Relaxed point defects in CsIr2O6 (Fd-3m)

Each is one defect in a periodic cell, named by the atoms that it adds and removes. Nearby atoms may have rearranged, and its site needn't be the most stable one. Unless it was free, the lattice is the bulk crystal's, which may come from another functional.

One O vacancy (Cs8Ir16O47), relaxed in r2SCAN:
71
Lattice="0 -10.1291 0 10.1198 5.0646 5.0646 20.2396 0 20.2582" pbc="T T T"
Cs 1.301 -3.893 1.288
Ir 5.082 -2.515 2.544
Ir 2.553 -10.121 2.552
O 6.379 -3.82 3.231
O 3.816 -9.421 3.795
Cs 3.809 -6.309 3.803
O 6.925 -6.272 3.816
O 3.825 -3.21 3.812
O 5.775 -1.256 3.79
O 6.349 1.273 4.353
Ir 7.577 -7.575 5.06
Ir 5.078 0.002 5.064
Ir 10.233 5.025 5.196
O 8.804 -6.251 5.725
O 9.426 -3.81 6.31
O 11.38 -1.845 6.327
O 6.349 -0.68 6.317
O 8.278 1.293 6.324
O 11.421 4.198 6.397
O 8.866 -1.249 6.898
Ir 7.59 -10.111 7.594
Ir 10.112 -2.508 7.597
O 11.355 -3.82 8.234
O 8.855 -9.432 8.862
Cs 8.855 -6.346 8.862
O 11.987 -6.307 8.899
O 8.856 -3.22 8.862
O 10.804 -1.262 8.879
O 11.395 1.286 9.45
Ir 10.12 -10.11 10.129
Ir 12.668 2.539 10.139
O 13.937 -6.333 10.823
Cs 11.433 -3.793 11.318
O 11.407 -6.892 11.413
O 14.508 -3.795 11.383
O 16.425 -1.827 11.376
O 13.323 1.269 11.404
Cs 16.397 1.273 11.471
O 13.894 -1.268 11.964
Ir 15.162 -2.525 12.649
O 16.435 -3.779 13.338
O 17.026 -6.328 13.909
O 15.844 -1.243 13.891
O 16.476 1.244 14.554
Ir 17.718 -7.572 15.191
O 18.963 -6.313 15.89
O 16.409 -0.865 16.393
O 16.45 -6.91 16.461
O 19.552 -3.77 16.463
O 18.405 1.255 16.478
O 21.481 4.384 16.471
O 19.028 -1.185 17.064
Ir 17.599 -0.039 17.593
Ir 22.752 -5.063 17.723
Ir 20.254 -2.51 17.729
O 21.481 -3.793 18.435
O 22.055 -6.321 18.997
Cs 18.975 -6.197 18.991
O 24.015 -4.357 18.993
O 18.975 -3.166 18.991
O 20.906 -1.209 18.974
Cs 24.022 -1.245 18.985
O 24.005 1.854 18.975
O 21.451 1.245 19.558
Ir 22.748 -7.58 20.244
Ir 25.277 -5.057 20.237
O 24.016 -6.321 20.941
O 23.4 1.22 21.46
Cs 26.529 1.172 21.5
O 24.669 -3.844 21.586
O 24.054 -1.256 22.106
